Relaxed surfaces of SnCa2O4 (Pbam)

Miller indices refer to the conventional cell with roughly a = 5.7 Å, b = 9.7 Å, c = 3.3 Å. A slab's termination, or an adsorbate's site, needn't be the most stable one. Unless it was free, the lattice is the bulk crystal's, which may come from another functional.

A (111) slab with CO added as an adsorbate (1 C, 12 Ca, 25 O and 6 Sn atoms), relaxed in r2SCAN with the first 23 atoms held:
44
Lattice="6.6088 0 0 1.6145 10.119 0 0 0 22.2612" pbc="T T F"
O 1.711 2.761 6.265
O 4.542 4.132 6.605
Ca 2.851 7.88 6.61
Ca 6.102 2.527 6.728
O 1.967 9.909 6.726
O 7.265 7.455 6.981
O 4.381 1.051 7.305
Sn 2.647 4.151 7.268
Sn 6.746 9.351 7.383
Ca 5.533 5.976 7.471
Ca 2.1 0.944 7.64
O 4.754 8.597 7.705
O 3.131 6.035 7.923
O 7.278 4.62 8.143
O 6.797 1.826 8.9
O 2.862 3.208 9.09
Ca 1.286 6.776 9.248
O 6.952 9.167 9.42
Ca 4.55 1.725 9.569
O 5.639 6.618 9.779
Sn 0.883 3.466 9.881
Sn 4.994 8.525 9.881
O 2.735 0.314 9.982
Ca 3.845 5.195 10.196
O 3.041 7.862 10.322
Ca 0.455 0.12 10.483
O 5.542 3.699 10.766
O 1.592 5.099 10.869
O 1.23 2.322 11.648
O 5.208 0.984 11.718
Ca 6.258 6.037 12.14
O 5.204 8.476 12.066
Ca 2.829 0.799 12.296
Sn 3.205 7.7 12.368
O 3.975 5.873 12.454
Sn 5.977 2.689 12.558
O 2.656 9.603 12.676
Ca 2.249 4.491 13.076
O 1.408 7.16 13.081
Ca 7.132 9.302 13.298
O 3.9 2.688 13.542
O 6.704 4.25 13.474
C 4.192 1.648 14.321
O 5.455 1.421 14.379

A (111) slab with CO added as an adsorbate (1 C, 12 Ca, 25 O and 6 Sn atoms), relaxed in r2SCAN with the first 23 atoms held:
44
Lattice="6.6088 0 0 1.6145 10.119 0 0 0 22.2612" pbc="T T F"
O 1.711 2.761 6.265
O 4.542 4.132 6.605
Ca 2.851 7.88 6.61
Ca 6.102 2.527 6.728
O 1.967 9.909 6.726
O 7.265 7.455 6.981
O 4.381 1.051 7.305
Sn 2.647 4.151 7.268
Sn 6.746 9.351 7.383
Ca 5.533 5.976 7.471
Ca 2.1 0.944 7.64
O 4.754 8.597 7.705
O 3.131 6.035 7.923
O 7.278 4.62 8.143
O 6.797 1.826 8.9
O 2.862 3.208 9.09
Ca 1.286 6.776 9.248
O 6.952 9.167 9.42
Ca 4.55 1.725 9.569
O 5.639 6.618 9.779
Sn 0.883 3.466 9.881
Sn 4.994 8.525 9.881
O 2.735 0.314 9.982
Ca 3.824 5.216 10.19
O 3.036 7.879 10.34
Ca 0.479 0.149 10.513
O 5.506 3.723 10.683
O 1.575 5.104 10.864
O 1.118 2.317 11.625
O 5.245 0.913 11.802
Ca 6.27 5.998 12.134
O 5.222 8.459 12.053
Ca 2.856 0.92 12.295
Sn 3.226 7.701 12.382
Sn 5.746 2.77 12.49
O 3.982 5.878 12.457
O 2.712 9.603 12.775
Ca 2.273 4.385 13.029
O 1.4 7.155 13.043
O 3.857 2.761 13.233
Ca 7.114 9.204 13.18
O 6.666 4.164 13.499
C 4.236 0.964 15.019
O 4.024 1.514 15.982

A (111) slab with CO added as an adsorbate (1 C, 12 Ca, 25 O and 6 Sn atoms), relaxed in r2SCAN with the first 23 atoms held:
44
Lattice="6.6088 0 0 1.6145 10.119 0 0 0 22.2612" pbc="T T F"
O 1.711 2.761 6.265
O 4.542 4.132 6.605
Ca 2.851 7.88 6.61
Ca 6.102 2.527 6.728
O 1.967 9.909 6.726
O 7.265 7.455 6.981
O 4.381 1.051 7.305
Sn 2.647 4.151 7.268
Sn 6.746 9.351 7.383
Ca 5.533 5.976 7.471
Ca 2.1 0.944 7.64
O 4.754 8.597 7.705
O 3.131 6.035 7.923
O 7.278 4.62 8.143
O 6.797 1.826 8.9
O 2.862 3.208 9.09
Ca 1.286 6.776 9.248
O 6.952 9.167 9.42
Ca 4.55 1.725 9.569
O 5.639 6.618 9.779
Sn 0.883 3.466 9.881
Sn 4.994 8.525 9.881
O 2.735 0.314 9.982
Ca 3.836 5.185 10.207
O 3.035 7.871 10.325
Ca 0.461 0.129 10.486
O 5.541 3.698 10.793
O 1.587 5.1 10.867
O 1.22 2.29 11.628
O 5.208 0.966 11.705
Ca 6.254 6.031 12.107
O 5.202 8.474 12.053
Ca 2.84 0.794 12.34
O 3.993 5.893 12.447
Sn 3.215 7.713 12.364
Sn 6.027 2.694 12.568
O 2.656 9.605 12.706
O 1.43 7.121 13.079
Ca 2.221 4.648 13.164
Ca 7.095 9.251 13.243
O 6.702 4.303 13.469
O 3.373 2.719 13.865
C 4.437 2.03 14.014
O 4.372 0.831 14.429

A (111) slab (12 Ca, 24 O and 6 Sn atoms), relaxed in r2SCAN with the first 23 atoms held:
42
Lattice="6.6088 0 0 1.6145 10.119 0 0 0 22.2612" pbc="T T F"
O 1.711 2.761 6.265
O 4.542 4.132 6.605
Ca 2.851 7.88 6.61
Ca 6.102 2.527 6.728
O 1.967 9.909 6.726
O 7.265 7.455 6.981
O 4.381 1.051 7.305
Sn 2.647 4.151 7.268
Sn 6.746 9.351 7.383
Ca 5.533 5.976 7.471
Ca 2.1 0.944 7.64
O 4.754 8.597 7.705
O 3.131 6.035 7.923
O 7.278 4.62 8.143
O 6.797 1.826 8.9
O 2.862 3.208 9.09
Ca 1.286 6.776 9.248
O 6.952 9.167 9.42
Ca 4.55 1.725 9.569
O 5.639 6.618 9.779
Sn 0.883 3.466 9.881
Sn 4.994 8.525 9.881
O 2.735 0.314 9.982
Ca 3.824 5.206 10.194
O 3.037 7.885 10.342
Ca 0.479 0.156 10.515
O 5.513 3.721 10.673
O 1.575 5.105 10.862
O 1.096 2.313 11.619
O 5.243 0.897 11.837
Ca 6.27 5.989 12.123
O 5.233 8.45 12.059
Ca 2.84 0.955 12.289
Sn 3.239 7.699 12.381
Sn 5.723 2.779 12.496
O 3.989 5.88 12.457
O 2.722 9.596 12.783
Ca 2.267 4.397 13.03
O 1.41 7.143 13.036
O 3.829 2.795 13.162
Ca 7.133 9.171 13.153
O 6.659 4.171 13.496

A (111) slab with H2O added as an adsorbate (12 Ca, 2 H, 25 O and 6 Sn atoms), relaxed in r2SCAN with the first 23 atoms held:
45
Lattice="6.6088 0 0 1.6145 10.119 0 0 0 22.2612" pbc="T T F"
O 1.711 2.761 6.265
O 4.542 4.132 6.605
Ca 2.851 7.88 6.61
Ca 6.102 2.527 6.728
O 1.967 9.909 6.726
O 7.265 7.455 6.981
O 4.381 1.051 7.305
Sn 2.647 4.151 7.268
Sn 6.746 9.351 7.383
Ca 5.533 5.976 7.471
Ca 2.1 0.944 7.64
O 4.754 8.597 7.705
O 3.131 6.035 7.923
O 7.278 4.62 8.143
O 6.797 1.826 8.9
O 2.862 3.208 9.09
Ca 1.286 6.776 9.248
O 6.952 9.167 9.42
Ca 4.55 1.725 9.569
O 5.639 6.618 9.779
Sn 0.883 3.466 9.881
Sn 4.994 8.525 9.881
O 2.735 0.314 9.982
Ca 3.822 5.221 10.181
O 3.029 7.865 10.328
Ca 0.483 0.139 10.523
O 5.509 3.724 10.71
O 1.566 5.105 10.869
O 1.162 2.322 11.641
O 5.223 0.983 11.816
O 5.217 8.435 12.02
Ca 6.246 6.042 12.12
Ca 2.874 0.817 12.417
O 3.985 5.881 12.434
Sn 3.21 7.704 12.372
Sn 5.862 2.764 12.479
O 2.66 9.589 12.726
Ca 2.228 4.552 13.064
O 1.427 7.083 13.09
Ca 7.065 9.217 13.28
O 3.903 2.901 13.358
O 6.656 4.194 13.514
H 3.977 2.227 14.072
O 4.037 0.42 14.454
H 3.625 0.26 15.305

A (111) slab with H2O added as an adsorbate (12 Ca, 2 H, 25 O and 6 Sn atoms), relaxed in r2SCAN with the first 23 atoms held:
45
Lattice="6.6088 0 0 1.6145 10.119 0 0 0 22.2612" pbc="T T F"
O 1.711 2.761 6.265
O 4.542 4.132 6.605
Ca 2.851 7.88 6.61
Ca 6.102 2.527 6.728
O 1.967 9.909 6.726
O 7.265 7.455 6.981
O 4.381 1.051 7.305
Sn 2.647 4.151 7.268
Sn 6.746 9.351 7.383
Ca 5.533 5.976 7.471
Ca 2.1 0.944 7.64
O 4.754 8.597 7.705
O 3.131 6.035 7.923
O 7.278 4.62 8.143
O 6.797 1.826 8.9
O 2.862 3.208 9.09
Ca 1.286 6.776 9.248
O 6.952 9.167 9.42
Ca 4.55 1.725 9.569
O 5.639 6.618 9.779
Sn 0.883 3.466 9.881
Sn 4.994 8.525 9.881
O 2.735 0.314 9.982
Ca 3.829 5.194 10.194
O 3.007 7.934 10.363
Ca 0.48 0.156 10.529
O 5.519 3.716 10.67
O 1.579 5.104 10.857
O 1.109 2.306 11.623
O 5.285 0.885 11.855
O 5.221 8.425 12.004
Ca 6.263 6.004 12.114
Ca 2.905 0.982 12.285
Sn 3.226 7.693 12.389
Sn 5.751 2.781 12.495
O 3.979 5.879 12.457
Ca 2.272 4.406 13.021
O 1.379 7.182 12.997
O 2.826 9.567 13.05
O 3.85 2.836 13.122
Ca 7.023 9.182 13.255
O 6.673 4.178 13.499
H 3.996 9.663 14.073
O 4.934 9.863 14.485
H 3.184 0.365 15.206

A (111) slab with H2O added as an adsorbate (12 Ca, 2 H, 25 O and 6 Sn atoms), relaxed in r2SCAN with the first 23 atoms held:
45
Lattice="6.6088 0 0 1.6145 10.119 0 0 0 22.2612" pbc="T T F"
O 1.711 2.761 6.265
O 4.542 4.132 6.605
Ca 2.851 7.88 6.61
Ca 6.102 2.527 6.728
O 1.967 9.909 6.726
O 7.265 7.455 6.981
O 4.381 1.051 7.305
Sn 2.647 4.151 7.268
Sn 6.746 9.351 7.383
Ca 5.533 5.976 7.471
Ca 2.1 0.944 7.64
O 4.754 8.597 7.705
O 3.131 6.035 7.923
O 7.278 4.62 8.143
O 6.797 1.826 8.9
O 2.862 3.208 9.09
Ca 1.286 6.776 9.248
O 6.952 9.167 9.42
Ca 4.55 1.725 9.569
O 5.639 6.618 9.779
Sn 0.883 3.466 9.881
Sn 4.994 8.525 9.881
O 2.735 0.314 9.982
Ca 3.824 5.207 10.19
O 3.036 7.873 10.354
Ca 0.473 0.152 10.525
O 5.513 3.727 10.67
O 1.575 5.111 10.859
O 1.094 2.317 11.624
O 5.24 0.907 11.849
O 5.254 8.446 12.046
Ca 6.278 5.994 12.107
Ca 2.839 0.957 12.299
O 4.011 5.872 12.448
Sn 3.271 7.694 12.39
Sn 5.721 2.79 12.497
O 2.717 9.575 12.768
Ca 2.27 4.41 13.028
O 1.468 7.07 13.108
O 3.825 2.809 13.153
Ca 7.127 9.2 13.214
O 6.656 4.189 13.495
H 7.495 7.348 14.592
O 6.987 7.944 15.238
H 6.457 7.381 15.805
